Relaxed structures from a DFT study of these cases:
- solid W(C5H5)(CF3)(CO)3 (CF3 has SMILES F[C-](F)F); molecular crystal, 1 formula unit per primitive cell, hypothetical packing copied from the Mo analogue
- gaseous W(C5H5)(CF3)(CO)3 (CF3 has SMILES F[C-](F)F); 1 formula unit per primitive cell, hypothetical packing copied from the Mo analogue

They can include metastable forms, forms that only their symmetry keeps from distorting, and reference structures, such as a clean host or a free molecule. Many lattices were held, and may come from another functional.

The crystal (9 C, 3 F, 5 H, 3 O and 1 W atoms), relaxed in rev-vdW-DF2 with the lattice free:
21
Lattice="6.405 -0.0052 -0.0245 -1.9249 6.2506 -0.0189 -0.858 -2.4509 6.2776" pbc="T T T"
C 0.276 0.047 0.242
H 5.006 1.529 0.356
H 0.472 5.599 0.469
C 1.644 0.12 0.635
C -0.361 1.277 0.583
C 1.863 1.405 1.222
C 0.62 2.125 1.19
H 0.463 3.139 1.546
H 2.805 1.787 1.609
F 4.281 3.664 1.65
F 2.42 4.829 1.777
C 3.648 4.655 2.416
W 0.361 0.306 2.615
C 1.478 -1.013 3.603
C 5.118 0.699 3.635
F 3.326 4.003 3.588
O 0.255 4.482 4.129
O 4.159 0.97 4.244
C 0.999 1.309 4.219
O 1.342 1.859 5.188
H 3.416 2.991 6.001

A free molecule (9 C, 3 F, 5 H, 3 O and 1 W atoms), relaxed in rev-vdW-DF2:
21
pbc="F F F"
H -1.89 2.198 -0.743
H 0.305 1.877 -2.311
H -1.15 1.737 1.826
H 2.387 1.221 -0.699
H 1.477 1.133 1.836
O -2.102 -1.106 -2.717
O -2.709 -1.726 1.102
O 1.528 -2.345 -1.924
F 0.491 -2.924 1.286
F 2.102 -1.437 1.337
F 0.329 -1.178 2.603
C -1.418 -0.818 -1.818
C -1.782 -1.247 0.587
C 0.855 -1.632 -1.297
C 0.717 -1.57 1.326
C -0.897 1.914 -0.404
C 0.263 1.745 -1.233
C -0.506 1.684 0.952
C 1.364 1.411 -0.384
C 0.885 1.379 0.958
W -0.249 -0.316 -0.284

A free molecule (9 C, 3 F, 5 H, 3 O and 1 W atoms), relaxed in rev-vdW-DF2:
21
pbc="F F F"
H 1.664 2.404 0.113
H 1.137 1.551 -2.394
H 2 0.219 1.681
H 1.203 -1.148 -2.407
H 1.715 -1.979 0.121
O -2.431 1.736 -2.004
O -1.842 2.164 1.843
O -2.393 -2.09 -1.175
F -0.175 -0.633 2.827
F -2.159 -1.205 2.093
F -0.405 -2.409 1.568
C -1.697 1.151 -1.312
C -1.356 1.394 1.118
C -1.699 -1.253 -0.759
C -0.847 -1.097 1.702
C 1.607 1.367 -0.21
C 1.333 0.915 -1.534
C 1.782 0.218 0.616
C 1.364 -0.51 -1.541
C 1.631 -0.948 -0.21
W -0.432 0.153 -0.137
